Relaxed structures: Fm-3m TmN(100) on I-4 Cu2ZnSnS4(001)

5 cells of TmN(100) on 2 of Cu2ZnSnS4(001), with [031] along [110]; the film is strained by +1.0% and +1.0% in the plane and −0.2% along its normal. The learned potential PET-MAD placed the film on the substrate, for up to three pairs of terminations. DFT then relaxed up to 6 Å on each side of the interface, with the rest of the substrate held and the rest of the film rigid, and the same atoms of each slab alone.

The interface (20 Cu, 50 N, 40 S, 10 Sn, 50 Tm and 10 Zn atoms), relaxed in r2SCAN+rVV10:
180
Lattice="5.3958 5.3958 0 -5.3958 5.3958 0 0 0 64" pbc="T T F"
Sn -2.011 4.812 7.044
Cu -0.123 2.827 7.963
S 1.45 4.235 8.162
S 3.944 6.588 8.163
S -1.204 6.821 8.245
S -4.053 4.078 8.264
Zn 2.673 2.724 9.334
Cu 0.039 0.102 9.435
Zn 2.616 7.963 9.419
Cu -0.026 5.345 9.496
S -1.45 4.073 10.85
S 4.023 4.155 10.78
S -3.949 6.685 10.834
S 1.371 6.588 10.869
Sn 0.007 2.693 12.176
Cu -2.689 5.389 12.218
Cu 2.738 5.356 12.212
Sn -0.009 8.102 12.16
S -3.968 4.091 13.61
S 1.427 4.091 13.61
S -1.427 6.701 13.61
S 3.968 6.701 13.61
Zn 0 0 14.91
Cu -2.698 2.698 14.91
Cu 2.698 2.698 14.91
Zn 0 5.396 14.91
S 1.305 1.427 16.21
S -1.305 3.968 16.21
S 1.305 6.823 16.21
S -1.305 9.364 16.21
Cu 0 2.698 17.602
Sn -2.698 5.396 17.602
Sn 2.698 5.396 17.602
Cu 0 8.094 17.602
S -1.27 1.393 18.994
S 1.27 4.003 18.994
S -1.27 6.789 18.994
S 1.27 9.399 18.994
Cu 0 0 20.294
Zn -2.698 2.698 20.294
Zn 2.698 2.698 20.294
Cu 0 5.396 20.294
S -1.393 4.125 21.594
S 4.003 4.125 21.594
S -4.003 6.666 21.594
S 1.393 6.666 21.594
Sn 0 2.698 22.987
Cu -2.698 5.396 22.987
Cu 2.698 5.396 22.987
Sn 0 8.094 22.987
S -3.968 4.091 24.379
S 1.427 4.091 24.379
S -1.427 6.701 24.379
S 3.968 6.701 24.379
Zn 0 0 25.679
Cu -2.698 2.698 25.679
Cu 2.698 2.698 25.679
Zn 0 5.396 25.679
S 1.305 1.427 26.979
S -1.305 3.968 26.979
S 1.305 6.823 26.979
S -1.305 9.364 26.979
Cu -0.027 2.676 28.349
Sn -2.75 5.345 28.39
Sn 2.721 5.419 28.371
Cu 0.093 8.194 28.381
S -1.145 6.698 29.628
S 1.36 3.9 29.682
S -1.319 1.461 29.78
S 1.211 9.476 29.925
Cu -0.005 5.243 30.979
Zn -2.368 8.057 30.976
Cu 0.057 0.268 31.248
Zn 2.558 7.941 31.199
S -1.291 3.846 32.395
S 3.842 4.364 32.39
S 0.914 6.826 32.435
S -3.794 6.945 32.427
Sn 1.4 4.352 32.955
Cu -2.241 5.605 33.374
N 1.275 4.411 35.051
Tm -0.991 3.291 35.191
Tm 3.538 5.524 35.227
Tm 0.211 6.716 35.211
Tm -4.183 4.416 35.302
N -1.958 5.558 35.315
Tm -3.04 7.608 35.255
N 0.144 1.174 35.376
N 2.369 7.694 35.368
N -0.839 8.727 35.403
Tm 0.2 1.212 37.613
N -0.869 3.377 37.579
N -4.117 4.439 37.594
Tm 1.259 4.439 37.598
Tm -1.946 5.493 37.592
N 3.4 5.487 37.574
N 0.211 6.556 37.581
N -3.067 7.686 37.574
Tm 2.343 7.655 37.609
Tm -0.909 8.756 37.623
N 0.19 1.194 39.974
Tm -0.889 3.352 39.974
Tm -4.126 4.431 39.974
N 1.269 4.431 39.974
N -1.968 5.51 39.974
Tm 3.428 5.51 39.974
Tm 0.19 6.589 39.974
Tm -3.047 7.669 39.974
N 2.348 7.668 39.974
N -0.889 8.748 39.974
Tm 0.19 1.194 42.358
N -0.889 3.352 42.358
N -4.126 4.431 42.358
Tm 1.269 4.431 42.358
Tm -1.968 5.51 42.358
N 3.428 5.51 42.358
N 0.19 6.589 42.358
N -3.047 7.669 42.358
Tm 2.348 7.668 42.358
Tm -0.889 8.748 42.358
N 0.19 1.194 44.742
Tm -0.889 3.352 44.742
Tm -4.126 4.431 44.742
N 1.269 4.431 44.742
N -1.968 5.51 44.742
Tm 3.428 5.51 44.742
Tm 0.19 6.589 44.742
Tm -3.047 7.669 44.742
N 2.348 7.668 44.742
N -0.889 8.748 44.742
Tm 0.19 1.194 47.126
N -0.889 3.352 47.126
N -4.126 4.431 47.126
Tm 1.269 4.431 47.126
Tm -1.968 5.51 47.126
N 3.428 5.51 47.126
N 0.19 6.589 47.126
N -3.047 7.669 47.126
Tm 2.348 7.668 47.126
Tm -0.889 8.748 47.126
N 0.19 1.194 49.51
Tm -0.889 3.352 49.51
Tm -4.126 4.431 49.51
N 1.269 4.431 49.51
N -1.968 5.51 49.51
Tm 3.428 5.51 49.51
Tm 0.19 6.589 49.51
Tm -3.047 7.669 49.51
N 2.348 7.668 49.51
N -0.889 8.748 49.51
Tm 0.19 1.194 51.894
N -0.889 3.352 51.894
N -4.126 4.431 51.894
Tm 1.269 4.431 51.894
Tm -1.968 5.51 51.894
N 3.428 5.51 51.894
N 0.19 6.589 51.894
N -3.047 7.669 51.894
Tm 2.348 7.668 51.894
Tm -0.889 8.748 51.894
N 0.187 1.196 54.395
Tm -0.887 3.353 54.375
Tm -4.125 4.432 54.375
N 1.266 4.434 54.395
N -1.971 5.513 54.395
Tm 3.429 5.511 54.375
Tm 0.192 6.59 54.375
Tm -3.046 7.669 54.375
N 2.345 7.671 54.395
N -0.892 8.75 54.395
N -0.892 3.352 56.734
N -4.129 4.432 56.734
N 3.425 5.511 56.734
N 0.187 6.59 56.734
N -3.05 7.669 56.734
Tm 0.19 1.194 56.779
Tm 1.269 4.431 56.779
Tm -1.969 5.51 56.779
Tm 2.348 7.668 56.779
Tm -0.889 8.748 56.779

The strained slab of Fm-3m TmN(100) alone (50 N and 50 Tm atoms), relaxed in r2SCAN+rVV10:
100
Lattice="5.3958 5.3958 0 -5.3958 5.3958 0 0 0 35.84" pbc="T T F"
N 0.196 1.198 7.296
Tm -0.882 3.356 7.267
Tm -4.12 4.435 7.267
N 1.275 4.435 7.296
N -1.962 5.515 7.296
Tm 3.434 5.514 7.267
Tm 0.197 6.593 7.267
Tm -3.041 7.673 7.267
N 2.354 7.673 7.296
N -0.883 8.752 7.296
Tm 0.197 1.198 9.58
N -0.883 3.356 9.564
N -4.12 4.436 9.564
Tm 1.276 4.435 9.58
Tm -1.961 5.514 9.58
N 3.434 5.515 9.564
N 0.196 6.594 9.564
N -3.041 7.673 9.564
Tm 2.355 7.673 9.58
Tm -0.882 8.752 9.58
N 0.197 1.198 11.959
Tm -0.883 3.356 11.959
Tm -4.12 4.435 11.959
N 1.276 4.435 11.959
N -1.962 5.514 11.959
Tm 3.434 5.515 11.959
Tm 0.197 6.594 11.959
Tm -3.041 7.673 11.959
N 2.355 7.673 11.959
N -0.883 8.752 11.959
Tm 0.197 1.198 14.343
N -0.883 3.356 14.343
N -4.12 4.435 14.343
Tm 1.276 4.435 14.343
Tm -1.962 5.514 14.343
N 3.434 5.515 14.343
N 0.197 6.594 14.343
N -3.041 7.673 14.343
Tm 2.355 7.673 14.343
Tm -0.883 8.752 14.343
N 0.197 1.198 16.727
Tm -0.883 3.356 16.727
Tm -4.12 4.435 16.727
N 1.276 4.435 16.727
N -1.962 5.514 16.727
Tm 3.434 5.515 16.727
Tm 0.197 6.594 16.727
Tm -3.041 7.673 16.727
N 2.355 7.673 16.727
N -0.883 8.752 16.727
Tm 0.197 1.198 19.111
N -0.883 3.356 19.111
N -4.12 4.435 19.111
Tm 1.276 4.435 19.111
Tm -1.962 5.514 19.111
N 3.434 5.515 19.111
N 0.197 6.594 19.111
N -3.041 7.673 19.111
Tm 2.355 7.673 19.111
Tm -0.883 8.752 19.111
N 0.197 1.198 21.495
Tm -0.883 3.356 21.495
Tm -4.12 4.435 21.495
N 1.276 4.435 21.495
N -1.962 5.514 21.495
Tm 3.434 5.515 21.495
Tm 0.197 6.594 21.495
Tm -3.041 7.673 21.495
N 2.355 7.673 21.495
N -0.883 8.752 21.495
Tm 0.197 1.198 23.879
N -0.883 3.356 23.879
N -4.12 4.435 23.879
Tm 1.276 4.435 23.879
Tm -1.962 5.514 23.879
N 3.434 5.515 23.879
N 0.197 6.594 23.879
N -3.041 7.673 23.879
Tm 2.355 7.673 23.879
Tm -0.883 8.752 23.879
N 0.193 1.2 26.38
Tm -0.881 3.357 26.36
Tm -4.119 4.436 26.36
N 1.272 4.438 26.38
N -1.965 5.517 26.38
Tm 3.436 5.515 26.36
Tm 0.198 6.594 26.36
Tm -3.039 7.673 26.36
N 2.352 7.675 26.38
N -0.886 8.755 26.38
N -0.886 3.357 28.72
N -4.123 4.436 28.72
N 3.431 5.515 28.72
N 0.194 6.594 28.72
N -3.044 7.673 28.72
Tm 0.196 1.198 28.765
Tm 1.275 4.435 28.765
Tm -1.962 5.515 28.765
Tm 2.354 7.673 28.765
Tm -0.883 8.752 28.765

The interface (20 Cu, 50 N, 40 S, 10 Sn, 50 Tm and 10 Zn atoms), relaxed in r2SCAN+rVV10:
180
Lattice="5.3958 5.3958 0 -5.3958 5.3958 0 0 0 64" pbc="T T F"
Cu 2.668 2.717 7.173
Zn 0.033 10.752 7.345
S -1.291 3.991 7.733
S 1.276 6.786 7.728
S 1.306 1.464 8.128
S -1.312 9.31 8.124
Cu -0.228 2.874 9.345
Sn -2.445 5.202 9.32
Sn 2.458 5.595 9.311
Cu 0.237 7.917 9.342
S -1.304 1.371 10.716
S 1.247 4.002 10.714
S -1.238 6.794 10.72
S 1.303 9.428 10.713
Zn -2.701 2.701 12.023
Zn 2.698 2.699 11.994
Cu 0.001 5.392 12.037
Cu 5.391 5.397 12.006
S -1.393 4.125 13.313
S 4.003 4.125 13.313
S -4.003 6.666 13.313
S 1.393 6.666 13.313
Sn 0 2.698 14.706
Cu -2.698 5.396 14.706
Cu 2.698 5.396 14.706
Sn 0 8.094 14.706
S -3.968 4.091 16.098
S 1.427 4.091 16.098
S -1.427 6.701 16.098
S 3.968 6.701 16.098
Zn 0 0 17.398
Cu -2.698 2.698 17.398
Cu 2.698 2.698 17.398
Zn 0 5.396 17.398
S 1.305 1.427 18.698
S -1.305 3.968 18.698
S 1.305 6.823 18.698
S -1.305 9.364 18.698
Cu 0 2.698 20.09
Sn -2.698 5.396 20.09
Sn 2.698 5.396 20.09
Cu 0 8.094 20.09
S -1.27 1.393 21.482
S 1.27 4.003 21.482
S -1.27 6.789 21.482
S 1.27 9.399 21.482
Cu 0 0 22.782
Zn -2.698 2.698 22.782
Zn 2.698 2.698 22.782
Cu 0 5.396 22.782
S -1.393 4.125 24.082
S 4.003 4.125 24.082
S -4.003 6.666 24.082
S 1.393 6.666 24.082
Sn 0 2.698 25.474
Cu -2.698 5.396 25.474
Cu 2.698 5.396 25.474
Sn 0 8.094 25.474
S -3.968 4.091 26.867
S 1.427 4.091 26.867
S -1.427 6.701 26.867
S 3.968 6.701 26.867
Zn -5.374 5.407 28.178
Zn -0.028 5.364 28.173
Cu -2.697 8.093 28.17
Cu 2.687 8.09 28.172
S 1.31 6.784 29.448
S 1.272 1.48 29.474
S -1.359 3.967 29.518
S -1.27 9.34 29.453
Sn 2.6 5.238 30.848
Cu -0.186 2.618 30.943
Sn -2.564 5.606 30.889
Cu 0.133 8.18 30.876
S 1.493 3.533 32.194
S -4.335 4.495 32.16
S -0.885 6.734 32.313
S 3.743 6.804 32.334
Zn 1.984 8.087 33.14
Cu 0.478 5.23 33.261
Tm 1.806 2.877 35.061
Tm -4.667 5.102 35.072
Tm 2.978 6.07 35.129
Tm -0.465 7.218 35.126
N 1.828 8.246 35.088
N -0.316 1.828 35.238
Tm -1.416 3.977 35.215
N 3.971 3.976 35.217
N 0.711 5.072 35.193
N -2.545 6.115 35.246
Tm -0.333 1.805 37.486
N 1.803 2.9 37.48
N -1.439 3.96 37.45
N -4.659 5.029 37.466
Tm 0.751 5.052 37.474
Tm -2.536 6.135 37.488
N 2.88 6.13 37.458
N -0.343 7.214 37.468
Tm 1.785 8.275 37.471
Tm -1.428 9.356 37.477
N -0.352 1.809 39.853
Tm 1.806 2.888 39.853
Tm -1.431 3.967 39.853
N 3.965 3.967 39.853
Tm -4.669 5.046 39.853
N 0.727 5.046 39.853
N -2.51 6.125 39.853
Tm 2.885 6.125 39.853
Tm -0.352 7.205 39.853
N 1.806 8.284 39.853
Tm -0.352 1.809 42.237
N 1.806 2.888 42.237
N -1.431 3.967 42.237
Tm 3.965 3.967 42.237
N -4.669 5.046 42.237
Tm 0.727 5.046 42.237
Tm -2.51 6.125 42.237
N 2.885 6.125 42.237
N -0.352 7.205 42.237
Tm 1.806 8.284 42.237
N -0.352 1.809 44.621
Tm 1.806 2.888 44.621
Tm -1.431 3.967 44.621
N 3.965 3.967 44.621
Tm -4.669 5.046 44.621
N 0.727 5.046 44.621
N -2.51 6.125 44.621
Tm 2.885 6.125 44.621
Tm -0.352 7.205 44.621
N 1.806 8.284 44.621
Tm -0.352 1.809 47.005
N 1.806 2.888 47.005
N -1.431 3.967 47.005
Tm 3.965 3.967 47.005
N -4.669 5.046 47.005
Tm 0.727 5.046 47.005
Tm -2.51 6.125 47.005
N 2.885 6.125 47.005
N -0.352 7.205 47.005
Tm 1.806 8.284 47.005
N -0.352 1.809 49.389
Tm 1.806 2.888 49.389
Tm -1.431 3.967 49.389
N 3.965 3.967 49.389
Tm -4.669 5.046 49.389
N 0.727 5.046 49.389
N -2.51 6.125 49.389
Tm 2.885 6.125 49.389
Tm -0.352 7.205 49.389
N 1.806 8.284 49.389
Tm -0.352 1.809 51.773
N 1.806 2.888 51.773
N -1.431 3.967 51.773
Tm 3.965 3.967 51.773
N -4.669 5.046 51.773
Tm 0.727 5.046 51.773
Tm -2.51 6.125 51.773
N 2.885 6.125 51.773
N -0.352 7.205 51.773
Tm 1.806 8.284 51.773
N -0.355 1.811 54.275
Tm 1.808 2.889 54.255
Tm -1.43 3.968 54.255
N 3.961 3.97 54.275
Tm -4.667 5.047 54.255
N 0.724 5.049 54.275
N -2.513 6.128 54.275
Tm 2.887 6.126 54.255
Tm -0.35 7.205 54.255
N 1.803 8.286 54.275
N 1.803 2.889 56.614
N -1.434 3.968 56.614
N -4.672 5.047 56.614
N 2.882 6.126 56.614
N -0.355 7.205 56.614
Tm -0.352 1.809 56.659
Tm 3.964 3.967 56.659
Tm 0.727 5.046 56.659
Tm -2.511 6.125 56.659
Tm 1.806 8.284 56.659
